Relaxed surfaces of MgZn4Se5 (I-4)

Miller indices refer to the conventional cell with roughly a = 9.0 Å, c = 5.7 Å. A slab's termination, or an adsorbate's site, needn't be the most stable one. Unless it was free, the lattice is the bulk crystal's, which may come from another functional.

A (210) slab with H added as an adsorbate (1 H, 4 Mg, 20 Se and 16 Zn atoms, net moment 0.3 μB), relaxed in RPBE with the first 20 atoms held:
41
Lattice="5.8612 0 0 0 20.7113 0 0 0 20.6417" pbc="T T F"
Se 4.258 20.674 5.706
Se 4.425 4.065 5.781
Se 4.406 8.394 5.803
Se 4.366 16.549 5.83
Se 4.345 12.451 5.855
Zn 3.224 2.047 6.442
Mg 3.228 6.222 6.458
Zn 3.214 10.394 6.523
Zn 3.208 14.509 6.521
Zn 3.209 18.606 6.463
Mg 5.735 20.705 7.837
Zn 5.733 4.131 7.879
Zn 5.706 8.321 7.903
Zn 5.737 12.418 7.903
Zn 5.741 16.56 7.891
Se 1.396 2.116 8.077
Se 1.278 6.228 8.121
Se 1.349 10.365 8.123
Se 1.321 14.489 8.087
Se 1.386 18.582 8.093
Se 4.235 8.278 10.03
Zn 2.88 2.123 10.128
Se 4.289 4.173 10.069
Se 4.342 12.382 10.065
Se 4.33 16.601 10.058
Se 4.241 20.685 10.075
Zn 2.733 6.204 10.227
Zn 2.801 18.589 10.227
Zn 2.815 10.363 10.254
Mg 2.8 14.475 10.302
Zn 0.241 20.418 11.61
Mg 0.313 8.376 11.713
Zn 0.297 12.443 11.704
Zn 0.273 16.515 11.698
Se 1.154 2.038 12.057
Zn 5.789 4.552 12.051
Se 1.586 6.279 12.429
Se 1.551 10.486 12.384
Se 1.496 18.541 12.364
Se 1.357 14.504 12.462
H 2.089 1.833 13.192

A (210) slab with H added as an adsorbate (1 H, 4 Mg, 20 Se and 16 Zn atoms, net moment 0.2 μB), relaxed in RPBE with the first 20 atoms held:
41
Lattice="5.8612 0 0 0 20.7113 0 0 0 20.6417" pbc="T T F"
Se 4.258 20.674 5.706
Se 4.425 4.065 5.781
Se 4.406 8.394 5.803
Se 4.366 16.549 5.83
Se 4.345 12.451 5.855
Zn 3.224 2.047 6.442
Mg 3.228 6.222 6.458
Zn 3.214 10.394 6.523
Zn 3.208 14.509 6.521
Zn 3.209 18.606 6.463
Mg 5.735 20.705 7.837
Zn 5.733 4.131 7.879
Zn 5.706 8.321 7.903
Zn 5.737 12.418 7.903
Zn 5.741 16.56 7.891
Se 1.396 2.116 8.077
Se 1.278 6.228 8.121
Se 1.349 10.365 8.123
Se 1.321 14.489 8.087
Se 1.386 18.582 8.093
Zn 3.484 2.074 9.405
Se 4.218 8.271 10.047
Se 4.342 4.242 10.094
Se 4.331 12.376 10.077
Se 4.325 16.616 10.076
Se 4.304 20.61 10.136
Zn 2.713 6.24 10.225
Zn 2.742 18.574 10.242
Zn 2.793 10.37 10.268
Mg 2.797 14.487 10.309
Mg 0.294 8.281 11.733
Zn 0.28 12.437 11.73
Zn 0.268 16.565 11.73
Zn 0.135 4.222 11.895
Zn 0.129 20.558 11.9
Se 1.532 6.101 12.414
Se 1.504 10.428 12.389
Se 1.479 18.63 12.391
Se 1.345 14.516 12.465
Se 0.115 2.036 13.164
H 1.5 2.045 13.694

A (210) slab with H added as an adsorbate (1 H, 4 Mg, 20 Se and 16 Zn atoms, net moment 1 μB), relaxed in RPBE with the first 20 atoms held:
41
Lattice="5.8612 0 0 0 20.7113 0 0 0 20.6417" pbc="T T F"
Se 4.258 20.674 5.706
Se 4.425 4.065 5.781
Se 4.406 8.394 5.803
Se 4.366 16.549 5.83
Se 4.345 12.451 5.855
Zn 3.224 2.047 6.442
Mg 3.228 6.222 6.458
Zn 3.214 10.394 6.523
Zn 3.208 14.509 6.521
Zn 3.209 18.606 6.463
Mg 5.735 20.705 7.837
Zn 5.733 4.131 7.879
Zn 5.706 8.321 7.903
Zn 5.737 12.418 7.903
Zn 5.741 16.56 7.891
Se 1.396 2.116 8.077
Se 1.278 6.228 8.121
Se 1.349 10.365 8.123
Se 1.321 14.489 8.087
Se 1.386 18.582 8.093
Se 4.279 4.126 10.018
Se 4.206 8.258 10.011
Se 4.294 16.602 10.046
Se 4.246 0 10.052
Se 4.388 12.364 10.101
Zn 2.804 2.074 10.238
Zn 2.772 6.168 10.236
Zn 2.805 18.635 10.25
Zn 2.802 10.366 10.283
Mg 2.77 14.458 10.35
H 1.868 12.565 10.509
Zn 0.27 -0.001 11.616
Zn 0.28 4.093 11.617
Zn 0.507 12.468 11.604
Mg 0.275 8.232 11.689
Zn 0.237 16.643 11.683
Se 1.415 2.043 12.289
Se 1.481 6.082 12.342
Se 1.425 18.676 12.313
Se 1.5 10.353 12.402
Se 1.306 14.629 12.522

A (210) slab (4 Mg, 20 Se and 16 Zn atoms), relaxed in RPBE with the first 20 atoms held:
40
Lattice="5.8612 0 0 0 20.7113 0 0 0 20.6417" pbc="T T F"
Se 4.258 20.674 5.706
Se 4.425 4.065 5.781
Se 4.406 8.394 5.803
Se 4.366 16.549 5.83
Se 4.345 12.451 5.855
Zn 3.224 2.047 6.442
Mg 3.228 6.222 6.458
Zn 3.214 10.394 6.523
Zn 3.208 14.509 6.521
Zn 3.209 18.606 6.463
Mg 5.735 20.705 7.837
Zn 5.733 4.131 7.879
Zn 5.706 8.321 7.903
Zn 5.737 12.418 7.903
Zn 5.741 16.56 7.891
Se 1.396 2.116 8.077
Se 1.278 6.228 8.121
Se 1.349 10.365 8.123
Se 1.321 14.489 8.087
Se 1.386 18.582 8.093
Se 4.278 4.131 10.016
Se 4.208 8.27 10.019
Se 4.316 16.63 10.049
Se 4.253 0.01 10.055
Se 4.326 12.385 10.065
Zn 2.804 2.076 10.241
Zn 2.775 6.173 10.238
Zn 2.806 10.369 10.263
Mg 2.803 14.509 10.306
Zn 2.811 18.652 10.254
Zn 0.282 4.112 11.616
Zn 0.279 20.705 11.622
Mg 0.298 8.282 11.679
Zn 0.293 12.457 11.7
Zn 0.278 16.606 11.681
Se 1.413 2.054 12.288
Se 1.476 6.11 12.338
Se 1.434 18.664 12.315
Se 1.494 10.438 12.36
Se 1.328 14.539 12.439
